Relaxed structures: Mg2HfTiO6

A uniaxial stress strained Mg2HfTiO6 along [0001]. Positive strain is tensile. The atoms and the rest of the lattice relaxed, so that the only stress is the imposed one.

Mg2HfTiO6 (R3), relaxed in r2SCAN (our DFT code):
{"group": "R3", "cell": {"a": 5.165, "c": 13.959}, "sites": [["Hf", "3a", 0, 0, 0.7866], ["Mg", "3a", 0, 0, 0.4984], ["Mg", "3a", 0, 0, 0.9995], ["O", "9b", 0.0087, 0.3007, 0.3902], ["O", "9b", 0.0094, 0.6396, 0.5601], ["Ti", "3a", 0, 0, 0.288]]}

Mg2HfTiO6 (R3), relaxed in r2SCAN-L (VASP):
{"group": "R3", "cell": {"a": 5.158, "c": 13.947}, "sites": [["Hf", "3a", 0, 0, 0.7871], ["Mg", "3a", 0, 0, 0.4983], ["Mg", "3a", 0, 0, 0.9995], ["O", "9b", 0.0082, 0.3008, 0.3902], ["O", "9b", 0.0109, 0.6414, 0.5598], ["Ti", "3a", 0, 0, 0.2883]]}

Mg2HfTiO6 (R3), -1.5% uniaxial strain along [0001], relaxed in r2SCAN (our DFT code):
{"group": "R3", "cell": {"a": 5.184, "c": 13.75}, "sites": [["Hf", "3a", 0, 0, 0.214], ["Mg", "3a", 0, 0, 0.5009], ["Mg", "3a", 0, 0, 0.9996], ["O", "9b", 0.0367, 0.6934, 0.7734], ["O", "9b", 0.0419, 0.3669, 0.2766], ["Ti", "3a", 0, 0, 0.7123]]}

Mg2HfTiO6 (R3), -1.5% uniaxial strain along [0001], relaxed in PBEsol (our DFT code):
{"group": "R3", "cell": {"a": 5.185, "c": 13.716}, "sites": [["Hf", "3a", 0, 0, 0.7861], ["Mg", "3a", 0, 0, 0.0011], ["Mg", "3a", 0, 0, 0.4997], ["O", "9b", 0.0098, 0.6381, 0.5597], ["O", "9b", 0.0099, 0.2998, 0.3899], ["Ti", "3a", 0, 0, 0.2877]]}

Mg2HfTiO6 (R3), -1.5% uniaxial strain along [0001], relaxed in r2SCAN-L (VASP):
{"group": "R3", "cell": {"a": 5.177, "c": 13.739}, "sites": [["Hf", "3a", 0, 0, 0.7866], ["Mg", "3a", 0, 0, 0.0005], ["Mg", "3a", 0, 0, 0.4989], ["O", "9b", 0.0078, 0.2999, 0.3901], ["O", "9b", 0.0115, 0.6418, 0.5596], ["Ti", "3a", 0, 0, 0.2879]]}

Mg2HfTiO6 (R3), -0.75% uniaxial strain along [0001], relaxed in r2SCAN (our DFT code):
{"group": "R3", "cell": {"a": 5.174, "c": 13.855}, "sites": [["Hf", "3a", 0, 0, 0.7863], ["Mg", "3a", 0, 0, 0.4987], ["Mg", "3a", 0, 0, 0.9999], ["O", "9b", 0.0085, 0.3002, 0.3901], ["O", "9b", 0.0097, 0.6398, 0.56], ["Ti", "3a", 0, 0, 0.2879]]}

Mg2HfTiO6 (R3), -0.75% uniaxial strain along [0001], relaxed in PBEsol (our DFT code):
{"group": "R3", "cell": {"a": 5.175, "c": 13.82}, "sites": [["Hf", "3a", 0, 0, 0.7864], ["Mg", "3a", 0, 0, 0.0006], ["Mg", "3a", 0, 0, 0.4993], ["O", "9b", 0.0095, 0.6379, 0.5598], ["O", "9b", 0.0101, 0.3002, 0.3899], ["Ti", "3a", 0, 0, 0.2879]]}

Mg2HfTiO6 (R3), -0.75% uniaxial strain along [0001], relaxed in r2SCAN-L (VASP):
{"group": "R3", "cell": {"a": 5.167, "c": 13.843}, "sites": [["Hf", "3a", 0, 0, 0.2131], ["Mg", "3a", 0, 0, 0.0001], ["Mg", "3a", 0, 0, 0.5015], ["O", "9b", 0.0363, 0.6917, 0.7736], ["O", "9b", 0.041, 0.3663, 0.2765], ["Ti", "3a", 0, 0, 0.7118]]}

Mg2HfTiO6 (R3), +0.75% uniaxial strain along [0001], relaxed in r2SCAN (our DFT code):
{"group": "R3", "cell": {"a": 5.156, "c": 14.064}, "sites": [["Hf", "3a", 0, 0, 0.7868], ["Mg", "3a", 0, 0, 0.498], ["Mg", "3a", 0, 0, 0.9991], ["O", "9b", 0.0089, 0.3011, 0.3902], ["O", "9b", 0.0091, 0.6395, 0.5602], ["Ti", "3a", 0, 0, 0.2881]]}

Mg2HfTiO6 (R3), +0.75% uniaxial strain along [0001], relaxed in PBEsol (our DFT code):
{"group": "R3", "cell": {"a": 5.157, "c": 14.029}, "sites": [["Hf", "3a", 0, 0, 0.7869], ["Mg", "3a", 0, 0, 0.4986], ["Mg", "3a", 0, 0, 0.9996], ["O", "9b", 0.0089, 0.6377, 0.56], ["O", "9b", 0.0105, 0.3011, 0.39], ["Ti", "3a", 0, 0, 0.2882]]}

Mg2HfTiO6 (R3), +0.75% uniaxial strain along [0001], relaxed in r2SCAN-L (VASP):
{"group": "R3", "cell": {"a": 5.149, "c": 14.052}, "sites": [["Hf", "3a", 0, 0, 0.7874], ["Mg", "3a", 0, 0, 0.498], ["Mg", "3a", 0, 0, 0.9991], ["O", "9b", 0.0084, 0.3012, 0.3902], ["O", "9b", 0.0106, 0.6412, 0.5599], ["Ti", "3a", 0, 0, 0.2885]]}

Mg2HfTiO6 (R3), +1.5% uniaxial strain along [0001], relaxed in r2SCAN (our DFT code):
{"group": "R3", "cell": {"a": 5.148, "c": 14.169}, "sites": [["Hf", "3a", 0, 0, 0.213], ["Mg", "3a", 0, 0, 0.0013], ["Mg", "3a", 0, 0, 0.5023], ["O", "9b", 0.0361, 0.694, 0.773], ["O", "9b", 0.0408, 0.3651, 0.2764], ["Ti", "3a", 0, 0, 0.7118]]}

Mg2HfTiO6 (R3), +1.5% uniaxial strain along [0001], relaxed in PBEsol (our DFT code):
{"group": "R3", "cell": {"a": 5.148, "c": 14.133}, "sites": [["Hf", "3a", 0, 0, 0.7871], ["Mg", "3a", 0, 0, 0.4982], ["Mg", "3a", 0, 0, 0.9992], ["O", "9b", 0.0086, 0.6375, 0.5601], ["O", "9b", 0.0106, 0.3016, 0.39], ["Ti", "3a", 0, 0, 0.2883]]}

Mg2HfTiO6 (R3), +1.5% uniaxial strain along [0001], relaxed in r2SCAN-L (VASP):
{"group": "R3", "cell": {"a": 5.14, "c": 14.157}, "sites": [["Hf", "3a", 0, 0, 0.7876], ["Mg", "3a", 0, 0, 0.4977], ["Mg", "3a", 0, 0, 0.9988], ["O", "9b", 0.0086, 0.3017, 0.3902], ["O", "9b", 0.0103, 0.6411, 0.5599], ["Ti", "3a", 0, 0, 0.2886]]}

Mg2HfTiO6 (R3), +1.5% uniaxial strain along [0001], other dimensions held, relaxed in r2SCAN (our DFT code):
{"group": "R3", "cell": {"a": 5.165, "c": 14.169}, "sites": [["Hf", "3a", 0, 0, 0.213], ["Mg", "3a", 0, 0, 0.001], ["Mg", "3a", 0, 0, 0.5023], ["O", "9b", 0.0367, 0.6948, 0.7731], ["O", "9b", 0.0413, 0.3647, 0.2764], ["Ti", "3a", 0, 0, 0.7119]]}

Mg2HfTiO6 (R3), +1.5% uniaxial strain along [0001], other dimensions held, relaxed in PBEsol (our DFT code):
{"group": "R3", "cell": {"a": 5.166, "c": 14.133}, "sites": [["Hf", "3a", 0, 0, 0.2129], ["Mg", "3a", 0, 0, 0.0004], ["Mg", "3a", 0, 0, 0.5018], ["O", "9b", 0.0384, 0.6967, 0.7733], ["O", "9b", 0.0429, 0.3647, 0.2766], ["Ti", "3a", 0, 0, 0.7119]]}

Mg2HfTiO6 (R3), +1.5% uniaxial strain along [0001], other dimensions held, relaxed in r2SCAN-L (VASP):
{"group": "R3", "cell": {"a": 5.158, "c": 14.157}, "sites": [["Hf", "3a", 0, 0, 0.2124], ["Mg", "3a", 0, 0, 0.0009], ["Mg", "3a", 0, 0, 0.5023], ["O", "9b", 0.0365, 0.6931, 0.7734], ["O", "9b", 0.0408, 0.3646, 0.2764], ["Ti", "3a", 0, 0, 0.7115]]}
